Relaxed point defects in RhAs2 (P21/c)

Each is one defect in a periodic cell, named by the atoms that it adds and removes. Nearby atoms may have rearranged, and its site needn't be the most stable one. Unless it was free, the lattice is the bulk crystal's, which may come from another functional.

One Rh vacancy (As48Rh23, charge +1), relaxed in r2SCAN:
71
Lattice="1.0082 0 11.2748 8.6337 -6.1051 -5.6179 8.6337 6.1051 -5.6179" pbc="T T T"
As 15.977 -0.771 -10.119
As 14.279 0.754 -9.164
Rh 13.855 -0.007 -6.795
As 16.134 0.807 -6.635
As 12.956 2.269 -6.36
As 10.41 -2.227 -4.874
As 10.454 3.834 -4.872
As 7.199 -0.793 -4.601
As 13.287 -0.784 -4.583
Rh 9.498 0.017 -4.429
Rh 15.583 0.006 -4.416
Rh 6.548 -3.061 -4.001
Rh 12.593 -3.047 -4.003
Rh 6.535 3.063 -3.998
Rh 12.62 3.058 -3.994
As 8.875 -3.821 -3.796
As 8.826 2.276 -3.822
As 5.594 0.769 -3.561
As 11.71 0.78 -3.525
As 9.121 -0.77 -2.059
As 8.997 5.314 -2.1
As 15.217 -0.775 -2.037
As 5.915 -2.266 -1.797
As 12.002 -2.266 -1.771
As 5.902 3.844 -1.794
As 11.998 3.832 -1.79
Rh 8.213 -3.054 -1.609
Rh 8.192 3.037 -1.611
Rh 5.235 -0.009 -1.197
Rh 11.328 -0.006 -1.163
Rh 17.428 -0.003 -1.145
As 7.534 0.78 -1.006
As 13.633 0.787 -1.001
As 4.341 2.26 -0.754
As 10.405 -3.83 -0.717
As 10.406 2.268 -0.726
As 7.864 -2.259 0.764
As 13.974 -2.263 0.782
As 7.856 3.834 0.759
As 4.643 -0.786 1.015
As 10.753 -0.79 1.059
Rh 6.95 0.01 1.208
Rh 13.051 0.002 1.216
Rh 10.068 3.063 1.637
Rh 10.069 -3.049 1.654
As 6.281 -3.843 1.82
As 12.359 -3.845 1.83
As 6.266 2.264 1.813
As 12.366 2.258 1.828
As 9.149 -5.331 2.108
As 3.077 0.826 2.06
As 9.16 0.78 2.099
As 6.577 -0.774 3.571
As 12.667 -0.783 3.576
As 9.463 -2.266 3.863
As 9.467 3.858 3.862
Rh 5.67 -3.058 4.029
Rh 5.657 3.044 4.025
Rh 11.761 3.052 4.039
Rh 11.758 -3.083 4.07
Rh 2.613 -0.016 4.357
Rh 8.784 -0.003 4.462
As 4.96 0.784 4.592
As 11.082 0.791 4.624
As 7.879 -3.846 4.92
As 7.878 2.28 4.91
As 5.325 -2.269 6.389
As 2.084 -0.786 6.629
Rh 4.381 0.006 6.804
As 4.026 -0.766 9.215
As 2.411 0.783 10.307

One Rh vacancy (As48Rh23, charge -2, atomic moments summing to 0.7 μB), relaxed in r2SCAN:
71
Lattice="1.0082 0 11.2748 8.6337 -6.1051 -5.6179 8.6337 6.1051 -5.6179" pbc="T T T"
As 16.055 -0.76 -10.055
As 14.291 0.757 -9.161
Rh 13.854 0 -6.792
As 16.138 0.807 -6.617
As 12.948 2.271 -6.356
As 10.38 -2.262 -4.853
As 10.44 3.865 -4.881
As 7.194 -0.779 -4.596
As 13.298 -0.786 -4.574
Rh 9.49 0.022 -4.432
Rh 15.592 0.011 -4.401
Rh 6.524 -3.026 -3.996
Rh 12.62 -3.044 -3.998
Rh 12.63 3.033 -3.997
Rh 6.542 3.065 -3.987
As 8.831 -3.852 -3.801
As 8.849 2.288 -3.836
As 5.583 0.774 -3.565
As 11.707 0.771 -3.533
As 9.115 -0.769 -2.073
As 8.94 5.312 -2.147
As 15.238 -0.776 -2.016
As 5.902 -2.257 -1.793
As 12.006 -2.271 -1.782
As 5.898 3.843 -1.785
As 11.985 3.835 -1.815
Rh 8.198 -3.035 -1.607
Rh 8.185 3.035 -1.594
Rh 5.239 -0.012 -1.197
Rh 11.329 -0.01 -1.169
Rh 17.46 0.004 -1.129
As 7.531 0.776 -1.009
As 13.638 0.782 -1.001
As 1.5 0.776 -0.79
As 10.393 -3.836 -0.738
As 4.32 2.265 -0.747
As 10.407 2.27 -0.73
As 7.864 -2.268 0.768
As 13.984 -2.265 0.778
As 7.858 3.836 0.762
As 4.643 -0.787 1.021
As 10.756 -0.79 1.051
Rh 6.951 0.005 1.203
Rh 13.058 0.008 1.21
Rh 10.073 -3.053 1.646
Rh 10.068 3.062 1.635
As 6.293 -3.844 1.826
As 12.361 -3.848 1.831
As 6.268 2.261 1.812
As 12.368 2.261 1.814
As 2.996 0.81 1.929
As 9.172 -5.337 2.143
As 9.162 0.776 2.098
As 6.57 -0.773 3.568
As 12.668 -0.783 3.568
As 9.477 -2.272 3.867
As 9.494 3.865 3.877
Rh 5.669 -3.059 4.029
Rh 11.763 -3.069 4.044
Rh 5.661 3.044 4.026
Rh 11.768 3.028 4.024
Rh 2.589 -0.02 4.338
Rh 8.785 -0.005 4.462
As 4.925 0.779 4.554
As 11.087 0.785 4.628
As 7.892 -3.848 4.933
As 7.883 2.288 4.913
As 5.308 -2.263 6.374
As 2.083 -0.783 6.613
Rh 4.378 0.005 6.787
As 3.998 -0.745 9.221

One As vacancy (As47Rh24, charge -4, atomic moments summing to 0.8 μB), relaxed in r2SCAN:
71
Lattice="1.0082 0 11.2748 8.6337 -6.1051 -5.6179 8.6337 6.1051 -5.6179" pbc="T T T"
As 15.831 -0.769 -10.209
As 14.241 0.785 -9.167
Rh 13.87 0.002 -6.821
As 16.158 0.799 -6.621
As 12.953 2.269 -6.349
As 10.4 3.853 -4.877
As 7.183 -0.782 -4.584
As 13.231 -0.823 -4.621
Rh 15.575 0.009 -4.402
Rh 9.436 0.075 -4.412
Rh 12.689 -3.097 -4.043
Rh 6.503 -3.044 -3.985
Rh 6.505 3.075 -3.993
Rh 12.596 3.06 -3.994
As 8.942 -3.613 -3.907
As 8.802 2.288 -3.823
As 11.684 0.762 -3.552
As 5.591 0.781 -3.545
As 9.114 -0.794 -2.08
As 15.203 -0.787 -2.052
As 9.106 5.356 -2.065
As 11.968 -2.273 -1.894
As 5.912 -2.269 -1.779
As 5.922 3.844 -1.781
As 12.018 3.841 -1.773
Rh 8.183 -3.068 -1.594
Rh 8.221 3.049 -1.594
Rh 5.232 -0.004 -1.179
Rh 11.33 -0.012 -1.177
Rh 17.423 -0.001 -1.163
As 7.539 0.777 -1.007
As 13.627 0.773 -0.991
As 10.41 -3.819 -0.752
As 4.31 2.28 -0.727
As 10.427 2.264 -0.723
As 7.847 -2.273 0.77
As 13.933 -2.276 0.772
As 7.85 3.835 0.769
As 4.633 -0.776 1.042
As 10.741 -0.808 1.043
Rh 0.833 0.024 1.204
Rh 6.941 0.005 1.216
Rh 13.032 0.005 1.225
Rh 10.052 -3.056 1.605
Rh 10.067 3.061 1.633
As 6.266 -3.844 1.82
As 12.343 -3.847 1.819
As 6.266 2.269 1.836
As 12.355 2.259 1.824
As 9.147 -5.315 2.101
As 3.046 0.817 2.078
As 9.154 0.763 2.105
As 6.593 -0.786 3.58
As 12.661 -0.811 3.622
As 9.467 3.845 3.855
Rh 5.675 -3.072 4.034
Rh 11.851 -3.116 3.984
As 9.589 -2.293 3.981
Rh 11.758 3.036 4.04
Rh 5.696 3.042 4.072
Rh 2.694 -0.005 4.445
Rh 8.79 -0.017 4.467
As 4.99 0.792 4.621
As 11.075 0.785 4.647
As 7.904 -3.822 4.927
As 7.887 2.269 4.917
As 5.313 -2.277 6.39
As 2.101 -0.782 6.662
Rh 4.397 0.001 6.83
As 4.019 -0.771 9.213
As 2.455 0.817 10.287

One interstitial Rh atom (As48Rh25, charge +1), loosely relaxed in r2SCAN:
73
Lattice="1.0082 0 11.2748 8.6337 -6.1051 -5.6179 8.6337 6.1051 -5.6179" pbc="T T T"
As 15.816 -0.802 -10.214
As 14.228 0.79 -9.211
Rh 13.892 0.016 -6.87
As 16.17 0.785 -6.608
As 12.964 2.295 -6.382
Rh 11.565 -0.594 -5.613
As 10.401 3.834 -4.866
As 10.294 -2.405 -4.795
As 7.141 -0.779 -4.612
As 13.527 -0.887 -4.445
Rh 15.674 0.035 -4.367
Rh 9.373 0.02 -4.338
Rh 12.622 -3.088 -3.981
Rh 6.487 -3.043 -4.004
Rh 6.496 3.062 -4.013
Rh 12.616 3.074 -4.004
As 8.717 -3.93 -3.751
As 8.777 2.273 -3.802
As 11.699 0.832 -3.557
As 5.587 0.785 -3.549
As 9.102 -0.788 -2.013
As 15.234 -0.779 -2.006
As 9.118 5.323 -2.041
As 11.984 -2.278 -1.774
As 5.916 -2.245 -1.793
As 5.911 3.836 -1.796
As 12.006 3.848 -1.782
Rh 8.195 -3.065 -1.578
Rh 8.209 3.054 -1.592
Rh 5.243 0.001 -1.192
Rh 11.308 -0.019 -1.174
Rh 17.428 0.004 -1.138
As 7.529 0.8 -0.999
As 13.621 0.805 -1.037
As 10.405 -3.846 -0.706
As 4.343 2.248 -0.735
As 10.416 2.27 -0.725
As 13.946 -2.271 0.74
As 7.865 -2.257 0.769
As 7.881 3.841 0.762
As 4.653 -0.786 1.022
As 10.712 -0.773 1.028
Rh 13.034 0.038 1.147
Rh 0.834 -0.015 1.213
Rh 6.944 0.011 1.204
Rh 10.063 3.072 1.64
Rh 10.074 -3.036 1.654
As 6.293 -3.823 1.82
As 12.357 -3.84 1.814
As 6.284 2.256 1.816
As 12.354 2.293 1.807
As 9.202 -5.309 2.127
As 3.056 0.756 2.085
As 9.145 0.797 2.088
As 12.797 -0.884 3.36
As 6.553 -0.771 3.56
As 9.462 -2.255 3.868
As 9.458 3.856 3.853
Rh 11.772 -3.097 4.042
Rh 5.664 -3.049 4.02
Rh 5.661 3.045 4.02
Rh 11.754 3.082 4.042
Rh 8.735 0 4.432
Rh 2.688 -0.007 4.455
As 4.98 0.794 4.612
As 11 0.893 4.633
As 7.872 -3.825 4.908
As 7.862 2.273 4.902
As 5.309 -2.248 6.376
As 2.116 -0.781 6.672
Rh 4.404 0.021 6.828
As 4.044 -0.76 9.191
As 2.45 0.781 10.274

One interstitial Rh atom (As48Rh25, charge +3), loosely relaxed in r2SCAN:
73
Lattice="1.0082 0 11.2748 8.6337 -6.1051 -5.6179 8.6337 6.1051 -5.6179" pbc="T T T"
As 15.807 -0.808 -10.225
As 14.222 0.787 -9.213
Rh 13.894 -0.016 -6.87
As 16.177 0.775 -6.613
As 12.976 2.285 -6.386
Rh 11.533 -0.755 -5.645
As 10.409 3.837 -4.867
As 10.249 -2.453 -4.74
As 7.131 -0.778 -4.601
As 13.515 -0.819 -4.426
Rh 15.686 0.04 -4.378
Rh 9.364 0.02 -4.341
Rh 6.473 -3.044 -4.006
Rh 12.579 -3.037 -4.004
Rh 6.491 3.058 -4.014
Rh 12.621 3.072 -4.015
As 8.778 2.278 -3.802
As 8.665 -3.978 -3.745
As 5.581 0.79 -3.554
As 11.712 0.827 -3.569
As 9.103 -0.796 -2.002
As 15.231 -0.774 -2.003
As 9.125 5.312 -2.042
As 11.982 -2.269 -1.756
As 5.912 -2.25 -1.792
As 5.934 3.822 -1.788
As 12.013 3.848 -1.786
Rh 8.2 -3.07 -1.579
Rh 8.215 3.048 -1.596
Rh 5.247 -0.007 -1.182
Rh 11.305 -0.013 -1.175
Rh 17.431 0.01 -1.147
As 7.534 0.797 -1.002
As 13.617 0.814 -1.039
As 10.403 -3.843 -0.699
As 4.36 2.237 -0.734
As 10.42 2.282 -0.722
As 13.941 -2.273 0.728
As 7.872 -2.249 0.769
As 7.888 3.849 0.759
As 4.656 -0.781 1.026
As 10.708 -0.764 1.026
Rh 0.827 -0.027 1.206
Rh 6.948 0.02 1.21
Rh 13.026 0.044 1.152
Rh 10.067 3.076 1.646
Rh 10.081 -3.027 1.659
As 6.303 -3.815 1.816
As 12.357 -3.837 1.812
As 6.271 2.275 1.8
As 12.352 2.296 1.806
As 9.209 -5.302 2.126
As 3.047 0.763 2.074
As 9.145 0.81 2.082
As 12.843 -0.893 3.337
As 6.56 -0.768 3.565
As 9.459 -2.242 3.85
As 9.46 3.856 3.855
Rh 5.668 -3.043 4.012
Rh 5.657 3.055 4.003
Rh 11.76 3.072 4.044
Rh 11.81 -3.056 4.056
Rh 2.691 -0.002 4.446
Rh 8.763 0.002 4.451
As 4.983 0.801 4.608
As 10.989 0.91 4.725
As 7.871 -3.817 4.896
As 7.857 2.281 4.903
As 5.302 -2.246 6.366
As 2.117 -0.782 6.666
Rh 4.4 0.02 6.828
As 4.048 -0.76 9.198
As 2.46 0.79 10.274

One interstitial Rh atom (As48Rh25, charge -1), loosely relaxed in r2SCAN:
73
Lattice="1.0082 0 11.2748 8.6337 -6.1051 -5.6179 8.6337 6.1051 -5.6179" pbc="T T T"
As 15.815 -0.796 -10.219
As 14.229 0.783 -9.19
Rh 13.931 0.016 -6.875
As 16.181 0.783 -6.61
As 12.955 2.261 -6.369
Rh 11.583 -0.639 -5.62
As 10.402 3.823 -4.875
As 10.263 -2.372 -4.798
As 7.127 -0.778 -4.611
As 13.503 -0.812 -4.352
Rh 15.702 0.037 -4.378
Rh 9.345 0.001 -4.323
Rh 12.61 -3.075 -3.977
Rh 6.484 -3.049 -4.002
Rh 6.501 3.064 -4.01
Rh 12.613 3.072 -4.007
As 8.714 -3.933 -3.759
As 8.788 2.26 -3.801
As 11.717 0.802 -3.552
As 5.585 0.786 -3.547
As 9.125 5.323 -2.051
As 9.109 -0.782 -2.026
As 15.239 -0.772 -2.007
As 5.905 -2.258 -1.785
As 11.979 -2.272 -1.776
As 12.009 3.843 -1.783
As 5.914 3.851 -1.792
Rh 8.195 -3.062 -1.579
Rh 8.211 3.055 -1.598
Rh 5.239 0.003 -1.19
Rh 11.304 -0.011 -1.177
Rh 17.439 0.001 -1.139
As 7.531 0.8 -1.004
As 13.614 0.806 -1.031
As 10.407 -3.84 -0.708
As 4.338 2.266 -0.733
As 10.418 2.269 -0.726
As 13.954 -2.266 0.74
As 7.862 -2.249 0.765
As 7.883 3.846 0.758
As 4.654 -0.783 1.031
As 10.724 -0.768 1.019
Rh 0.836 -0.02 1.208
Rh 6.938 0.024 1.194
Rh 13.053 0.027 1.161
Rh 10.064 3.067 1.637
Rh 10.072 -3.025 1.652
As 6.295 -3.824 1.818
As 12.359 -3.832 1.813
As 6.269 2.272 1.806
As 12.359 2.283 1.807
As 9.214 -5.304 2.129
As 3.056 0.764 2.079
As 9.144 0.793 2.085
As 12.732 -0.851 3.359
As 6.551 -0.77 3.557
As 9.46 -2.252 3.877
As 9.467 3.849 3.853
Rh 5.665 -3.051 4.024
Rh 11.771 -3.088 4.029
Rh 5.658 3.046 4.023
Rh 11.757 3.062 4.033
Rh 8.719 0.007 4.439
Rh 2.687 -0.011 4.455
As 4.976 0.793 4.606
As 11.015 0.827 4.58
As 7.877 -3.833 4.913
As 7.862 2.277 4.903
As 5.306 -2.253 6.376
As 2.12 -0.781 6.676
Rh 4.403 0.026 6.828
As 4.04 -0.769 9.197
As 2.466 0.781 10.271

One interstitial Rh atom (As48Rh25, charge -3), loosely relaxed in r2SCAN:
73
Lattice="1.0082 0 11.2748 8.6337 -6.1051 -5.6179 8.6337 6.1051 -5.6179" pbc="T T T"
As 15.827 -0.787 -10.223
As 14.253 0.769 -9.166
Rh 13.868 -0.018 -6.795
As 16.164 0.794 -6.607
As 12.937 2.23 -6.392
As 10.375 -2.239 -4.858
As 10.425 3.864 -4.839
As 7.21 -0.817 -4.625
As 13.268 -0.788 -4.561
Rh 9.481 0.016 -4.388
Rh 15.574 0.004 -4.399
Rh 6.516 -3.074 -4.044
Rh 12.624 2.997 -4.011
Rh 6.544 3.07 -4.047
As 8.805 -3.818 -3.804
Rh 12.401 -2.855 -3.8
As 8.823 2.283 -3.793
As 11.686 0.78 -3.495
As 15.182 -0.773 -2.026
As 9.104 -0.743 -2.011
As 9.1 5.331 -2.047
As 5.899 -2.304 -1.853
As 5.941 3.862 -1.834
As 12 3.867 -1.818
As 12 -2.204 -1.65
Rh 8.219 -3.058 -1.566
Rh 5.179 -0.06 -1.581
Rh 8.19 3.035 -1.573
Rh 17.391 -0.005 -1.168
Rh 11.313 0.022 -1.1
As 4.3 2.223 -1.117
As 13.606 0.802 -0.972
As 7.451 0.741 -0.947
As 10.409 -3.811 -0.673
As 10.404 2.297 -0.719
As 5.057 -1.185 0.711
As 7.904 -2.295 0.79
As 13.944 -2.252 0.82
Rh 4.751 1.046 0.769
As 7.858 3.829 0.77
As 10.76 -0.779 1.104
Rh 0.82 0.032 1.208
Rh 13.055 0.025 1.253
Rh 7.179 -0.045 1.384
Rh 10.07 -3.053 1.674
Rh 10.075 3.082 1.654
As 12.338 -3.832 1.813
As 12.36 2.283 1.832
As 6.289 -3.873 1.852
As 6.326 2.268 1.928
As 9.145 -5.326 2.112
As 9.266 0.808 2.165
As 2.907 0.939 2.181
As 6.603 -0.781 3.64
As 12.653 -0.77 3.607
As 9.452 -2.261 3.874
As 9.458 3.85 3.863
Rh 5.658 -3.06 4.047
Rh 11.725 -3.045 4.051
Rh 5.685 3.079 4.116
Rh 11.748 3.053 4.054
Rh 2.665 0.015 4.457
Rh 8.831 -0.004 4.488
As 4.974 0.809 4.618
As 11.093 0.798 4.668
As 7.87 -3.832 4.895
As 7.905 2.27 4.907
As 5.301 -2.252 6.383
As 2.097 -0.776 6.682
Rh 4.372 0.023 6.799
As 6.619 0.789 7.529
As 3.925 -0.779 9.153
As 2.409 0.803 10.265

One interstitial Rh atom (As48Rh25, charge +2, atomic moments summing to 0.8 μB), relaxed in r2SCAN:
73
Lattice="1.0082 0 11.2748 8.6337 -6.1051 -5.6179 8.6337 6.1051 -5.6179" pbc="T T T"
As 15.81 -0.806 -10.22
As 14.227 0.791 -9.211
Rh 13.903 -0.001 -6.866
As 16.181 0.78 -6.609
As 12.972 2.289 -6.382
Rh 11.5 -0.686 -5.712
As 10.408 3.842 -4.855
As 10.269 -2.433 -4.772
As 7.133 -0.78 -4.602
As 13.478 -0.806 -4.444
Rh 15.675 0.038 -4.376
Rh 9.367 0.02 -4.335
Rh 6.48 -3.044 -4.003
Rh 12.59 -3.045 -3.998
Rh 6.494 3.056 -4.014
Rh 12.621 3.074 -4.007
As 8.779 2.28 -3.795
As 8.69 -3.954 -3.746
As 11.726 0.817 -3.561
As 5.583 0.783 -3.548
As 9.104 -0.789 -2.002
As 15.233 -0.772 -2.015
As 9.126 5.317 -2.04
As 11.981 -2.266 -1.769
As 5.916 -2.248 -1.79
As 5.925 3.821 -1.789
As 12.012 3.848 -1.781
Rh 8.199 -3.066 -1.577
Rh 8.215 3.052 -1.59
Rh 5.244 -0.003 -1.183
Rh 11.306 -0.012 -1.17
Rh 17.428 0.006 -1.142
As 7.532 0.799 -0.997
As 13.621 0.811 -1.037
As 10.406 -3.843 -0.705
As 4.351 2.239 -0.728
As 10.42 2.276 -0.72
As 13.945 -2.281 0.725
As 7.869 -2.249 0.771
As 7.881 3.849 0.763
As 4.655 -0.781 1.029
As 10.715 -0.766 1.037
Rh 0.831 -0.02 1.213
Rh 6.944 0.021 1.21
Rh 13.031 0.039 1.151
Rh 10.064 3.074 1.646
Rh 10.078 -3.032 1.654
As 6.301 -3.817 1.819
As 12.353 -3.848 1.801
As 6.269 2.274 1.801
As 12.349 2.284 1.818
As 9.203 -5.307 2.124
As 3.053 0.767 2.081
As 9.146 0.802 2.092
As 12.913 -0.957 3.309
As 6.558 -0.769 3.562
As 9.465 -2.25 3.854
As 9.451 3.858 3.851
Rh 11.797 -3.092 4.038
Rh 5.669 -3.045 4.018
Rh 5.656 3.055 4.004
Rh 11.752 3.078 4.052
Rh 8.753 0.003 4.445
Rh 2.692 -0.005 4.451
As 4.983 0.798 4.608
As 10.96 0.944 4.744
As 7.875 -3.821 4.902
As 7.853 2.279 4.901
As 5.302 -2.255 6.375
As 2.116 -0.783 6.668
Rh 4.403 0.014 6.827
As 4.046 -0.762 9.195
As 2.455 0.782 10.275

One interstitial Rh atom (As48Rh25, charge -2, atomic moments summing to 0.8 μB), loosely relaxed in r2SCAN:
73
Lattice="1.0082 0 11.2748 8.6337 -6.1051 -5.6179 8.6337 6.1051 -5.6179" pbc="T T T"
As 15.833 -0.784 -10.22
As 14.251 0.771 -9.168
Rh 13.87 -0.016 -6.796
As 16.166 0.794 -6.607
As 12.938 2.227 -6.394
As 10.373 -2.234 -4.864
As 10.427 3.86 -4.842
As 7.212 -0.819 -4.626
As 13.267 -0.786 -4.563
Rh 9.482 0.018 -4.393
Rh 15.577 -0.003 -4.399
Rh 6.517 -3.075 -4.045
Rh 12.628 3.001 -4.013
Rh 6.55 3.07 -4.046
As 8.805 -3.816 -3.807
Rh 12.399 -2.857 -3.803
As 8.826 2.282 -3.796
As 11.686 0.783 -3.497
As 15.187 -0.776 -2.024
As 9.11 -0.748 -2.022
As 9.107 5.331 -2.042
As 5.902 -2.306 -1.858
As 5.956 3.877 -1.841
As 12.007 3.867 -1.811
Rh 8.217 -3.058 -1.57
As 12 -2.202 -1.648
Rh 5.195 -0.06 -1.559
Rh 8.198 3.038 -1.576
Rh 17.403 -0.004 -1.164
As 4.314 2.243 -1.155
Rh 11.314 0.025 -1.104
As 7.48 0.748 -0.955
As 13.61 0.8 -0.975
As 10.407 -3.808 -0.669
As 10.409 2.297 -0.718
As 5.051 -1.184 0.727
As 7.899 -2.29 0.786
As 13.948 -2.25 0.823
Rh 4.69 1.042 0.751
As 7.844 3.819 0.768
As 10.757 -0.78 1.1
Rh 0.835 0.03 1.211
Rh 13.05 0.024 1.25
Rh 7.145 -0.03 1.365
Rh 10.065 -3.05 1.673
Rh 10.063 3.073 1.655
As 12.334 -3.836 1.807
As 12.355 2.28 1.83
As 6.293 -3.878 1.854
As 6.296 2.258 1.932
As 9.146 -5.329 2.112
As 9.249 0.797 2.161
As 2.895 0.959 2.23
As 6.598 -0.777 3.64
As 12.652 -0.766 3.604
As 9.452 -2.26 3.874
As 9.458 3.85 3.864
Rh 5.661 -3.059 4.045
Rh 11.728 -3.042 4.037
Rh 5.68 3.075 4.12
Rh 11.748 3.05 4.052
Rh 2.672 0.014 4.474
Rh 8.827 -0.003 4.485
As 4.979 0.808 4.634
As 11.092 0.799 4.665
As 7.872 -3.835 4.895
As 7.903 2.27 4.908
As 5.302 -2.257 6.385
As 2.093 -0.785 6.686
Rh 4.374 0.016 6.815
As 6.626 0.785 7.536
As 3.941 -0.791 9.16
As 2.42 0.807 10.269

One interstitial As atom (As49Rh24, charge +1), relaxed in r2SCAN:
73
Lattice="1.0082 0 11.2748 8.6337 -6.1051 -5.6179 8.6337 6.1051 -5.6179" pbc="T T T"
As 14.109 0.839 -9.177
As 16.513 -0.602 -7.999
Rh 13.745 0.035 -6.775
As 15.969 1.059 -6.454
As 12.904 2.309 -6.326
As 10.396 -2.229 -4.86
As 10.41 3.822 -4.931
As 7.186 -0.769 -4.574
As 13.244 -0.761 -4.56
Rh 9.474 0.039 -4.418
Rh 15.554 0.03 -4.378
Rh 6.504 -3.023 -3.977
Rh 12.588 -3.012 -3.955
Rh 6.441 3.05 -4.009
Rh 12.629 3.071 -3.958
As 8.742 2.267 -3.852
As 8.818 -3.792 -3.792
As 5.599 0.784 -3.507
As 11.683 0.808 -3.5
As 10.041 4.806 -2.387
As 9.117 -0.724 -2.057
As 15.201 -0.764 -2.029
As 5.881 -2.22 -1.776
As 5.753 3.799 -1.779
As 11.989 -2.246 -1.74
Rh 8.185 -2.975 -1.572
Rh 8.11 3.071 -1.596
As 12.164 3.802 -1.621
Rh 11.302 0.013 -1.154
Rh 17.428 0.041 -1.168
Rh 5.215 0.014 -1.139
As 7.511 0.816 -0.975
As 13.63 0.796 -0.993
As 10.414 -3.836 -0.693
As 4.247 2.244 -0.667
As 10.41 2.269 -0.661
As 13.883 -2.252 0.771
As 7.855 -2.212 0.796
As 7.831 3.858 0.779
As 16.677 -0.764 0.988
As 4.647 -0.775 1.078
As 10.701 -0.774 1.055
Rh 6.938 0.043 1.243
Rh 12.977 0.035 1.207
Rh 0.908 0.057 1.182
Rh 10.036 -3.025 1.662
Rh 10.036 3.086 1.657
As 12.331 -3.827 1.849
As 6.254 2.295 1.84
As 12.336 2.289 1.813
As 6.279 -3.809 1.857
As 9.138 -5.303 2.115
As 3.095 0.822 2.142
As 9.143 0.806 2.125
As 6.605 -0.757 3.6
As 12.603 -0.75 3.563
As 9.464 -2.23 3.882
As 9.457 3.877 3.871
Rh 5.667 3.077 4.042
Rh 11.738 3.061 4.01
Rh 5.763 -3.061 4.055
Rh 11.74 -3.034 4.055
Rh 8.782 0.018 4.487
Rh 2.836 0.042 4.558
As 11.061 0.822 4.632
As 5.067 0.828 4.685
As 7.865 2.294 4.913
As 7.919 -3.813 4.953
As 5.313 -2.235 6.424
As 2.093 -0.757 6.692
Rh 4.421 0.037 6.897
As 4.028 -0.76 9.216
As 2.442 0.809 10.251

One interstitial As atom (As49Rh24, charge +3), relaxed in r2SCAN:
73
Lattice="1.0082 0 11.2748 8.6337 -6.1051 -5.6179 8.6337 6.1051 -5.6179" pbc="T T T"
As 15.798 -0.792 -10.21
As 14.2 0.797 -9.186
Rh 13.883 0.033 -6.828
As 16.179 0.788 -6.615
As 12.959 2.326 -6.364
As 11.56 -0.545 -5.762
As 10.41 3.838 -4.891
As 10.303 -2.472 -4.727
As 7.178 -0.789 -4.587
Rh 9.485 0.004 -4.403
Rh 15.647 0.036 -4.411
As 13.475 -0.856 -4.291
Rh 6.478 -3.04 -3.997
Rh 6.51 3.061 -3.997
Rh 12.618 3.078 -3.991
Rh 12.605 -3.105 -3.917
As 8.807 2.274 -3.823
As 8.68 -3.973 -3.743
As 5.611 0.789 -3.536
As 11.741 0.847 -3.4
As 9.119 -0.78 -2.054
As 15.211 -0.794 -2.004
As 9.125 5.317 -2.043
As 5.92 -2.239 -1.788
As 5.924 3.853 -1.775
As 12.011 3.853 -1.77
As 11.981 -2.294 -1.72
Rh 8.198 -3.065 -1.583
Rh 8.214 3.049 -1.604
Rh 5.243 0.001 -1.17
Rh 11.308 -0.008 -1.146
Rh 17.413 0.004 -1.15
As 7.537 0.797 -1.018
As 13.631 0.82 -1.049
As 10.395 -3.855 -0.688
As 4.335 2.259 -0.689
As 10.41 2.282 -0.713
As 13.964 -2.282 0.736
As 7.87 -2.254 0.757
As 7.871 3.842 0.755
As 4.654 -0.784 1.035
As 10.712 -0.784 1.042
Rh 13.036 0.066 1.105
Rh 0.828 -0.024 1.199
Rh 6.951 0.007 1.201
Rh 10.06 3.082 1.641
Rh 10.065 -3.041 1.669
As 6.294 -3.813 1.8
As 12.349 -3.848 1.822
As 6.273 2.25 1.815
As 12.361 2.318 1.758
As 9.179 -5.313 2.122
As 3.05 0.738 2.102
As 9.136 0.796 2.06
As 12.781 -0.972 3.201
As 6.574 -0.773 3.556
As 9.453 3.865 3.849
As 9.448 -2.277 3.879
Rh 5.673 -3.041 4.002
Rh 5.661 3.027 4.029
Rh 11.77 3.096 3.993
Rh 11.751 -3.088 4.079
As 10.911 0.94 4.44
Rh 2.689 -0.01 4.465
Rh 8.772 -0.01 4.476
As 4.988 0.782 4.618
As 7.859 -3.83 4.919
As 7.863 2.282 4.918
As 5.318 -2.234 6.352
As 2.111 -0.777 6.674
Rh 4.413 0.014 6.836
As 4.058 -0.749 9.195
As 2.444 0.767 10.263
